Relaxed structures from a DFT study of these cases:
- the reaction Al(hfac)2* + Hhfac(g) → Al(hfac)3* + H* (on O) at a top Al atom (originally bonded to 3 O) on bare amorphous Al2O3
- the reaction Al(hfac)3* + 3 H* (on O) → Al vacancy holding 3 H + Al(hfac)3(g) at a top Al atom (originally bonded to 3 O) on bare amorphous Al2O3
- the reaction Al* + 3 Hhfac(g) → Al vacancy holding 3 H + Al(hfac)3(g) at a top Al atom (originally bonded to 3 O) on bare amorphous Al2O3
- a top Al atom (originally bonded to 3 O) carrying 2 hfac (the surface has 2 H on its O atoms) on bare amorphous Al2O3
- a top Al atom (originally bonded to 3 O) carrying 3 hfac (the surface has 3 H on its O atoms) on bare amorphous Al2O3

They can include metastable forms and reference structures, such as a clean host or a free molecule. Learned potentials proposed many of the starting structures, and made any amorphous part.

A slab (Al36C15F18H12O63), relaxed in r2SCAN+rVV10 with the first 52 atoms held:
144
Lattice="10.3634 0 0 -0.0736 10.699 0 0 0 30" pbc="T T F"
H 0.559 4.656 6
H 9.607 0.713 6.199
H 5.632 10.403 6.731
O 0.467 5.129 6.829
O 9.748 10.666 6.761
H 9.216 6.821 7.071
O 5.081 10.394 7.52
H 5.85 3.325 7.611
H 1.074 0.032 7.696
O 8.667 6.339 7.703
O 9.895 2.857 7.856
O 7.309 9.059 7.923
O 7.394 1.112 8.008
O 5.21 2.731 8.013
O 2.407 3.369 8.13
Al 9.449 4.684 8.081
Al 1.776 5.05 8.104
O 2.843 6.349 8.106
Al 8.641 10.293 8.097
O 1.708 0.529 8.281
Al 1.059 2.227 8.485
Al 5.694 1.061 8.626
O 7.882 4.029 8.639
O 9.609 8.793 8.656
Al 8.473 2.212 8.85
Al 5.698 9.097 8.78
Al 8.071 7.672 8.858
O 3.776 9.044 9.201
Al 3.864 3.176 9.336
O 0.419 4.942 9.326
O 9.387 0.712 9.424
Al 3.141 7.388 9.432
O 4.031 1.361 9.509
O 6.329 7.542 9.528
Al 2.936 10.63 9.5
O 5.972 10.427 9.972
Al 6.879 4.149 10.114
O 0.801 2.328 10.245
O 5.134 4.168 10.174
Al 10.305 8.272 10.16
O 1.593 7.613 10.329
O 9.011 7.104 10.36
O 7.605 2.534 10.503
O 2.728 4.054 10.619
Al 0.226 0.58 10.739
O 4.096 6.629 10.674
Al 0.954 4.024 10.781
O 1.936 10.629 10.955
O 7.274 5.504 11.122
Al 5.875 6.843 11.183
O 9.971 9.604 11.252
Al 4.009 4.947 11.604
Al 5.907 10.137 11.68
Al 8.939 6.031 11.788
Al 8.117 1.89 12.016
O 10.11 4.593 12.001
Al 1.862 7.169 12.047
O 9.806 1.374 12.197
O 6.292 8.413 12.157
O 7.314 0.357 12.436
O 0.132 7.321 12.486
O 2.463 5.614 12.628
O 5.217 5.954 12.635
O 4.417 10.528 12.59
O 4.491 3.498 12.742
Al 2.516 10.359 12.665
O 2.617 8.501 12.928
Al 10.098 8.982 12.907
O 2.312 1.41 13.299
O 7.501 2.864 13.29
Al 0.499 1.292 13.638
O 8.53 5.864 13.551
O 0.798 10.22 13.568
Al 5.913 3.225 13.814
Al 6.921 8.399 13.818
O 8.58 9.05 13.813
Al 3.449 2.596 13.863
Al 9.822 4.564 13.868
Al 7.986 0.006 14.068
O 0.226 2.942 14.274
Al 5.124 6.071 14.342
Al 4.893 0.035 14.363
Al 2.385 5.314 14.387
O 4.972 1.795 14.531
O 6.399 9.961 14.635
Al 2.809 8.313 14.724
O 0.687 5.577 14.782
O 6.471 7.1 14.836
O 9.124 0.971 14.914
O 2.907 3.808 14.937
O 6.026 4.64 14.904
O 3.528 6.638 14.893
H 0.518 6.517 15.04
Al 7.615 5.538 15.073
O 3.607 9.781 15.095
O 8.7 4.157 15.356
Al 9.367 2.592 15.524
O 1.246 8.023 15.47
H 0.78 8.798 15.791
F 1.516 0.814 16.172
H 7.958 7.362 16.46
O 8.234 6.446 16.573
F 7.3 1.723 17.04
F 3.198 1.835 17.072
O 10.155 2.538 17.14
C 1.927 1.51 17.246
F 5.448 2.831 17.241
C 1.004 2.718 17.48
F 9.99 10.056 17.524
F 4.141 7.522 17.598
C 6.446 2.313 17.929
O 7.419 4.4 17.95
C 1.533 3.818 18.124
O 9.934 5.121 18.19
F 4.518 9.579 18.163
F 1.858 0.7 18.317
H 2.583 3.807 18.365
Al 8.285 5.992 18.363
C 0.775 4.947 18.463
F 1.526 7.185 18.52
C 6.246 7.983 18.544
C 4.748 8.305 18.491
H 6.816 10.053 18.482
O 6.529 6.76 18.609
C 7.16 9.036 18.554
F 5.977 1.346 18.725
C 7.168 3.417 18.691
C 8.507 8.764 18.742
O 9.051 7.629 18.823
C 9.5 9.921 18.774
F 9.003 0.39 19.114
C 1.478 6.071 19.25
F 2.73 5.735 19.592
F 0.137 9.682 19.609
F 4.204 8.083 19.697
C 7.441 3.299 20.047
O 8.29 5.506 20.199
F 0.8 6.326 20.376
H 7.191 2.399 20.583
C 7.98 4.399 20.712
C 8.217 4.334 22.226
F 9.499 4.599 22.499
F 7.922 3.13 22.732
F 7.458 5.245 22.845

A slab (Al36C15F18H12O63), relaxed in r2SCAN+rVV10 with the first 52 atoms held:
144
Lattice="10.3634 0 0 -0.0736 10.699 0 0 0 30" pbc="T T F"
H 0.559 4.656 6
H 9.607 0.713 6.199
H 5.632 10.403 6.731
O 0.467 5.129 6.829
O 9.748 10.666 6.761
H 9.216 6.821 7.071
O 5.081 10.394 7.52
H 5.85 3.325 7.611
H 1.074 0.032 7.696
O 8.667 6.339 7.703
O 9.895 2.857 7.856
O 7.309 9.059 7.923
O 7.394 1.112 8.008
O 5.21 2.731 8.013
O 2.407 3.369 8.13
Al 9.449 4.684 8.081
Al 1.776 5.05 8.104
O 2.843 6.349 8.106
Al 8.641 10.293 8.097
O 1.708 0.529 8.281
Al 1.059 2.227 8.485
Al 5.694 1.061 8.626
O 7.882 4.029 8.639
O 9.609 8.793 8.656
Al 8.473 2.212 8.85
Al 5.698 9.097 8.78
Al 8.071 7.672 8.858
O 3.776 9.044 9.201
Al 3.864 3.176 9.336
O 0.419 4.942 9.326
O 9.387 0.712 9.424
Al 3.141 7.388 9.432
O 4.031 1.361 9.509
O 6.329 7.542 9.528
Al 2.936 10.63 9.5
O 5.972 10.427 9.972
Al 6.879 4.149 10.114
O 0.801 2.328 10.245
O 5.134 4.168 10.174
Al 10.305 8.272 10.16
O 1.593 7.613 10.329
O 9.011 7.104 10.36
O 7.605 2.534 10.503
O 2.728 4.054 10.619
Al 0.226 0.58 10.739
O 4.096 6.629 10.674
Al 0.954 4.024 10.781
O 1.936 10.629 10.955
O 7.274 5.504 11.122
Al 5.875 6.843 11.183
O 9.971 9.604 11.252
Al 4.009 4.947 11.604
Al 5.91 10.126 11.684
Al 8.933 6.032 11.778
Al 8.115 1.881 12.013
O 10.102 4.592 11.991
Al 1.871 7.174 12.043
O 9.808 1.374 12.194
O 6.295 8.404 12.176
O 7.319 0.347 12.431
O 0.144 7.325 12.489
O 2.458 5.613 12.626
O 5.212 5.949 12.636
O 4.419 10.532 12.591
Al 2.518 10.362 12.669
O 4.484 3.497 12.752
O 2.631 8.502 12.922
Al 10.093 8.982 12.9
O 2.305 1.404 13.32
O 7.496 2.846 13.293
O 8.53 5.886 13.531
Al 0.485 1.285 13.649
O 0.796 10.211 13.57
Al 5.912 3.222 13.819
Al 9.81 4.56 13.846
O 8.582 9.046 13.809
Al 3.444 2.594 13.878
Al 6.927 8.385 13.851
Al 7.914 10.696 14.064
O 0.22 2.946 14.274
Al 5.115 6.058 14.346
Al 4.893 0.035 14.366
Al 2.378 5.309 14.383
O 4.967 1.796 14.543
O 6.399 9.961 14.638
Al 2.814 8.312 14.717
O 0.671 5.602 14.764
O 9.144 0.964 14.89
O 2.895 3.809 14.946
O 6.033 4.636 14.906
H 0.559 6.583 14.869
O 3.516 6.634 14.894
O 6.455 7.081 14.852
Al 7.615 5.582 15.059
O 3.594 9.788 15.09
O 8.691 4.172 15.309
O 1.23 8.031 15.442
Al 9.33 2.598 15.502
H 0.741 8.837 15.628
F 1.338 0.746 16.319
H 9.429 6.45 16.25
O 8.484 6.518 16.446
F 7.341 1.949 16.794
F 3.074 1.811 17.062
O 10.081 2.611 17.143
C 1.816 1.49 17.332
F 5.414 2.789 17.332
C 0.91 2.72 17.558
F 4.123 7.686 17.565
C 6.565 2.391 17.837
O 7.374 4.565 17.835
O 9.908 5.204 18.23
Al 8.27 6.176 18.235
O 6.539 6.941 18.214
F 4.542 9.726 18.173
C 1.442 3.79 18.255
F 1.816 0.727 18.436
F 9.501 0.145 18.502
C 0.734 4.966 18.537
F 1.529 7.18 18.505
C 4.718 8.437 18.486
F 6.356 1.337 18.626
C 7.246 3.55 18.56
H 2.478 3.735 18.552
C 6.208 8.088 18.607
O 9.041 7.795 18.78
C 7.057 9.045 19.15
C 8.428 8.829 19.156
C 1.474 6.096 19.278
H 6.66 9.987 19.485
F 2.723 5.752 19.618
C 9.315 10.011 19.559
F 4.115 8.221 19.671
C 7.577 3.44 19.907
F 0.163 9.626 19.929
O 8.127 5.738 20.083
H 7.444 2.511 20.435
F 0.812 6.406 20.401
F 8.84 0.023 20.561
C 7.959 4.594 20.586
C 8.182 4.547 22.102
F 9.44 4.903 22.387
F 7.971 3.325 22.607
F 7.355 5.401 22.714

A slab (Al36C15F18H12O63), relaxed in r2SCAN+rVV10 with the first 52 atoms held:
144
Lattice="10.3634 0 0 -0.0736 10.699 0 0 0 30" pbc="T T F"
H 0.559 4.656 6
H 9.607 0.713 6.199
H 5.632 10.403 6.731
O 0.467 5.129 6.829
O 9.748 10.666 6.761
H 9.216 6.821 7.071
O 5.081 10.394 7.52
H 5.85 3.325 7.611
H 1.074 0.032 7.696
O 8.667 6.339 7.703
O 9.895 2.857 7.856
O 7.309 9.059 7.923
O 7.394 1.112 8.008
O 5.21 2.731 8.013
O 2.407 3.369 8.13
Al 9.449 4.684 8.081
Al 1.776 5.05 8.104
O 2.843 6.349 8.106
Al 8.641 10.293 8.097
O 1.708 0.529 8.281
Al 1.059 2.227 8.485
Al 5.694 1.061 8.626
O 7.882 4.029 8.639
O 9.609 8.793 8.656
Al 8.473 2.212 8.85
Al 5.698 9.097 8.78
Al 8.071 7.672 8.858
O 3.776 9.044 9.201
Al 3.864 3.176 9.336
O 0.419 4.942 9.326
O 9.387 0.712 9.424
Al 3.141 7.388 9.432
O 4.031 1.361 9.509
O 6.329 7.542 9.528
Al 2.936 10.63 9.5
O 5.972 10.427 9.972
Al 6.879 4.149 10.114
O 0.801 2.328 10.245
O 5.134 4.168 10.174
Al 10.305 8.272 10.16
O 1.593 7.613 10.329
O 9.011 7.104 10.36
O 7.605 2.534 10.503
O 2.728 4.054 10.619
Al 0.226 0.58 10.739
O 4.096 6.629 10.674
Al 0.954 4.024 10.781
O 1.936 10.629 10.955
O 7.274 5.504 11.122
Al 5.875 6.843 11.183
O 9.971 9.604 11.252
Al 4.009 4.947 11.604
Al 5.9 10.088 11.685
Al 8.893 6.125 11.814
Al 8.121 1.812 11.99
Al 1.895 7.167 12.041
O 10.092 4.674 12.064
O 6.316 8.38 12.111
O 9.823 1.403 12.165
O 7.329 0.308 12.377
O 0.168 7.304 12.489
O 2.474 5.599 12.641
O 5.196 5.961 12.647
O 4.415 10.532 12.578
O 4.526 3.464 12.722
Al 2.533 10.375 12.676
O 2.644 8.491 12.924
Al 10.149 8.971 12.9
O 2.27 1.425 13.298
O 8.134 6.521 13.392
O 7.526 2.678 13.461
O 0.845 10.193 13.563
Al 0.446 1.236 13.683
Al 7.147 8.109 13.681
Al 3.448 2.564 13.846
O 8.662 9.039 13.801
Al 5.877 3.209 13.865
Al 10.197 4.567 13.879
Al 7.886 10.587 14.02
O 0.156 2.898 14.296
Al 2.493 5.355 14.417
Al 5.124 6.127 14.355
Al 4.86 10.689 14.363
O 4.965 1.773 14.533
O 6.401 9.878 14.552
O 9.168 0.921 14.691
Al 2.809 8.358 14.723
O 0.82 5.675 14.822
Al 8.769 2.672 14.866
O 2.955 3.818 14.896
O 8.76 4.452 14.879
O 6.069 4.675 14.859
O 3.547 6.692 14.932
Al 7.591 5.738 14.954
O 6.354 7.193 14.952
H 0.699 6.644 15.127
O 3.544 9.855 15.07
O 1.249 8.022 15.472
H 0.712 8.749 15.794
O 7.944 2.356 16.472
O 8.174 6.428 16.555
H 7.759 7.3 16.61
F 8.211 10.09 17.088
F 6.383 0.406 17.338
F 5.222 2.9 17.308
C 8.338 1.727 17.494
C 7.642 0.377 17.756
O 9.527 4.403 17.82
F 3.577 4.189 17.876
C 4.781 3.735 18.236
O 6.962 4.668 18.201
Al 8.436 5.866 18.279
C 9.349 2.098 18.368
C 9.899 3.379 18.439
O 9.874 7.076 18.428
F 0.584 9.565 18.363
C 5.753 4.9 18.467
F 2.14 8.079 18.641
O 7.272 7.268 18.919
C 5.227 6.073 19.002
F 5.104 9.312 19.038
F 7.664 0.053 19.053
H 9.687 1.369 19.092
F 1.651 2.616 19.192
C 6.054 7.161 19.24
C 1.065 8.639 19.208
H 4.18 6.123 19.255
F 4.639 3.046 19.387
C 0.704 3.525 19.444
F 1.247 4.741 19.38
C 0.003 7.564 19.477
C 5.455 8.388 19.942
O 8.631 5.425 20.122
F 1.455 9.263 20.324
F 4.361 8.069 20.648
F 0.277 3.327 20.704
C 10.064 7.195 20.786
F 6.343 8.927 20.78
C 9.207 6.122 21.005
H 0.163 7.7 21.618
C 8.849 5.733 22.444
F 8.692 4.418 22.57
F 7.684 6.326 22.766
F 9.773 6.138 23.322

A slab (Al36C15F18H12O63), relaxed in r2SCAN+rVV10 with the first 52 atoms held:
144
Lattice="10.3634 0 0 -0.0736 10.699 0 0 0 30" pbc="T T F"
H 0.559 4.656 6
H 9.607 0.713 6.199
H 5.632 10.403 6.731
O 0.467 5.129 6.829
O 9.748 10.666 6.761
H 9.216 6.821 7.071
O 5.081 10.394 7.52
H 5.85 3.325 7.611
H 1.074 0.032 7.696
O 8.667 6.339 7.703
O 9.895 2.857 7.856
O 7.309 9.059 7.923
O 7.394 1.112 8.008
O 5.21 2.731 8.013
O 2.407 3.369 8.13
Al 9.449 4.684 8.081
Al 1.776 5.05 8.104
O 2.843 6.349 8.106
Al 8.641 10.293 8.097
O 1.708 0.529 8.281
Al 1.059 2.227 8.485
Al 5.694 1.061 8.626
O 7.882 4.029 8.639
O 9.609 8.793 8.656
Al 8.473 2.212 8.85
Al 5.698 9.097 8.78
Al 8.071 7.672 8.858
O 3.776 9.044 9.201
Al 3.864 3.176 9.336
O 0.419 4.942 9.326
O 9.387 0.712 9.424
Al 3.141 7.388 9.432
O 4.031 1.361 9.509
O 6.329 7.542 9.528
Al 2.936 10.63 9.5
O 5.972 10.427 9.972
Al 6.879 4.149 10.114
O 0.801 2.328 10.245
O 5.134 4.168 10.174
Al 10.305 8.272 10.16
O 1.593 7.613 10.329
O 9.011 7.104 10.36
O 7.605 2.534 10.503
O 2.728 4.054 10.619
Al 0.226 0.58 10.739
O 4.096 6.629 10.674
Al 0.954 4.024 10.781
O 1.936 10.629 10.955
O 7.274 5.504 11.122
Al 5.875 6.843 11.183
O 9.971 9.604 11.252
Al 4.009 4.947 11.604
Al 5.872 10.155 11.682
Al 8.944 6.025 11.787
Al 8.113 1.904 12.041
O 10.144 4.617 11.981
Al 1.852 7.169 12.049
O 9.801 1.394 12.169
O 6.245 8.424 12.152
O 7.288 0.372 12.426
O 0.103 7.301 12.492
O 2.464 5.62 12.642
O 5.219 5.929 12.617
O 4.382 10.559 12.599
O 4.495 3.465 12.744
Al 2.473 10.381 12.682
O 2.602 8.503 12.924
Al 10.081 8.977 12.899
O 2.231 1.437 13.353
O 7.531 2.81 13.42
O 8.555 5.701 13.589
O 0.788 10.203 13.556
Al 0.395 1.289 13.689
Al 5.896 3.183 13.848
Al 9.949 4.592 13.818
Al 6.875 8.417 13.813
O 8.543 9.017 13.765
Al 3.418 2.597 13.878
Al 7.909 10.683 14.043
O 0.013 2.978 14.308
Al 5.115 6.05 14.318
Al 4.867 0.04 14.374
Al 2.406 5.345 14.415
O 4.932 1.792 14.573
O 6.379 9.974 14.619
Al 2.799 8.319 14.716
O 9.241 0.887 14.766
O 0.705 5.61 14.784
O 6.466 7.073 14.766
O 2.916 3.835 14.931
O 6.021 4.623 14.887
O 3.548 6.664 14.892
H 0.552 6.561 15.041
Al 7.584 5.539 15.072
O 3.587 9.781 15.1
O 1.23 8.01 15.46
Al 9.139 2.501 15.589
H 0.73 8.801 15.676
O 8.672 4.222 15.86
O 7.634 1.877 16.53
O 8.032 6.389 16.62
F 2.733 1.422 16.711
O 0.082 2.08 16.837
H 7.461 7.101 16.912
F 8.043 10.049 17.054
F 1.397 10.403 17.138
C 6.975 1.41 17.492
F 2.435 6.04 17.5
C 1.924 0.877 17.615
Al 8.463 4.902 17.613
O 6.645 4.318 17.693
O 10.272 5.443 17.835
F 6.029 9.908 17.848
C 0.712 1.787 17.876
C 7.154 10.632 17.87
C 6.048 2.085 18.267
C 5.913 3.478 18.25
C 0.302 6.458 18.464
C 1.819 6.669 18.494
F 2.153 7.964 18.461
O 8.876 3.399 18.622
F 3.562 3.64 18.584
F 2.636 0.621 18.719
H 5.424 1.517 18.945
C 4.744 4.06 19.07
F 4.772 5.384 19.056
F 7.662 10.569 19.116
C 0.414 2.143 19.191
O 8.009 5.88 19.196
C 9.896 7.303 19.267
C 9.682 2.942 19.472
C 8.625 6.886 19.64
F 2.27 6.162 19.661
H -0.012 8.158 19.739
H 1.045 1.792 19.99
F 4.821 3.645 20.348
F 6.677 8.047 20.268
C 7.861 7.63 20.74
C 9.408 3.349 20.928
F 9.901 4.587 21.133
F 8.099 3.377 21.173
F 8.527 8.699 21.195
F 9.989 2.527 21.806
F 7.631 6.811 21.772

A slab (Al36C15F18H12O63), relaxed in r2SCAN+rVV10 with the first 52 atoms held:
144
Lattice="10.3634 0 0 -0.0736 10.699 0 0 0 30" pbc="T T F"
H 0.559 4.656 6
H 9.607 0.713 6.199
H 5.632 10.403 6.731
O 0.467 5.129 6.829
O 9.748 10.666 6.761
H 9.216 6.821 7.071
O 5.081 10.394 7.52
H 5.85 3.325 7.611
H 1.074 0.032 7.696
O 8.667 6.339 7.703
O 9.895 2.857 7.856
O 7.309 9.059 7.923
O 7.394 1.112 8.008
O 5.21 2.731 8.013
O 2.407 3.369 8.13
Al 9.449 4.684 8.081
Al 1.776 5.05 8.104
O 2.843 6.349 8.106
Al 8.641 10.293 8.097
O 1.708 0.529 8.281
Al 1.059 2.227 8.485
Al 5.694 1.061 8.626
O 7.882 4.029 8.639
O 9.609 8.793 8.656
Al 8.473 2.212 8.85
Al 5.698 9.097 8.78
Al 8.071 7.672 8.858
O 3.776 9.044 9.201
Al 3.864 3.176 9.336
O 0.419 4.942 9.326
O 9.387 0.712 9.424
Al 3.141 7.388 9.432
O 4.031 1.361 9.509
O 6.329 7.542 9.528
Al 2.936 10.63 9.5
O 5.972 10.427 9.972
Al 6.879 4.149 10.114
O 0.801 2.328 10.245
O 5.134 4.168 10.174
Al 10.305 8.272 10.16
O 1.593 7.613 10.329
O 9.011 7.104 10.36
O 7.605 2.534 10.503
O 2.728 4.054 10.619
Al 0.226 0.58 10.739
O 4.096 6.629 10.674
Al 0.954 4.024 10.781
O 1.936 10.629 10.955
O 7.274 5.504 11.122
Al 5.875 6.843 11.183
O 9.971 9.604 11.252
Al 4.009 4.947 11.604
Al 5.848 10.139 11.693
Al 8.94 6.032 11.785
Al 8.107 1.866 12.005
O 10.14 4.64 12.011
Al 1.843 7.165 12.048
O 6.254 8.42 12.144
O 9.782 1.357 12.168
O 7.215 0.403 12.48
O 0.124 7.333 12.461
O 2.497 5.611 12.584
O 5.221 5.956 12.611
O 4.342 10.482 12.638
Al 2.433 10.323 12.678
O 4.549 3.532 12.901
Al 10.056 8.972 12.899
O 2.581 8.453 13.017
O 2.202 1.385 13.279
O 7.605 2.853 13.371
O 8.509 5.951 13.535
O 0.775 10.173 13.576
Al 0.373 1.249 13.695
Al 3.438 2.488 13.727
Al 6.904 8.358 13.797
O 8.53 9.035 13.757
Al 9.915 4.745 13.955
Al 7.855 10.656 14.092
Al 5.987 3.042 14.186
O 0.079 2.961 14.259
Al 2.352 5.367 14.317
Al 5.142 6.03 14.303
Al 4.759 10.63 14.427
O 4.777 1.689 14.579
O 6.354 9.897 14.637
O 0.762 5.722 14.743
O 9.184 0.921 14.758
O 2.582 3.668 14.784
O 6.434 7.086 14.821
Al 2.8 8.242 14.799
Al 8.686 2.65 14.927
H 1.647 3.357 14.941
O 3.554 6.55 14.907
O 6.022 4.651 14.957
Al 7.607 5.614 15.068
O 3.603 9.676 15.238
O 8.771 4.334 15.378
H 0.903 7.05 15.412
O 7.052 2.213 15.619
O 1.317 7.937 15.749
H 6.758 2.191 16.53
F 2.266 1.709 16.63
O 8.044 6.508 16.647
O 9.459 8.981 16.969
O 1.525 10.041 17.367
F 4.225 1.479 17.543
Al 0.798 8.313 17.455
F 0.556 3.907 17.569
C 7.406 6.977 17.612
C 2.908 1.271 17.713
O 0.237 6.522 17.687
C 8.479 9.179 17.734
F 6.371 4.838 17.774
F 7.151 0.398 17.883
F 9.294 0.751 17.858
F 5.095 6.581 17.907
C 2.536 10.489 17.963
C 6.309 6.087 18.227
C 7.541 8.25 18.165
C 8.28 10.614 18.282
O 2.384 7.718 18.368
F 8.947 4.09 18.455
C 10.253 4.379 18.618
F 2.515 2.01 18.761
C 0.067 5.9 18.764
H 6.838 8.546 18.933
C 3.346 9.811 18.871
C 3.13 8.454 19.067
O 0.199 8.688 19.282
H 4.094 10.344 19.439
F 6.414 6.054 19.56
F 8.275 10.621 19.622
F 0.309 3.732 19.714
C -0.039 6.455 20.039
C -0.014 7.838 20.189
F 3.728 6.473 20.258
C 3.727 7.798 20.318
F 4.974 8.228 20.572
H 10.171 5.821 20.897
F 2.957 8.156 21.37
C 10.012 8.428 21.565
F 8.677 8.568 21.669
F 0.206 9.624 21.733
F 0.052 7.626 22.559
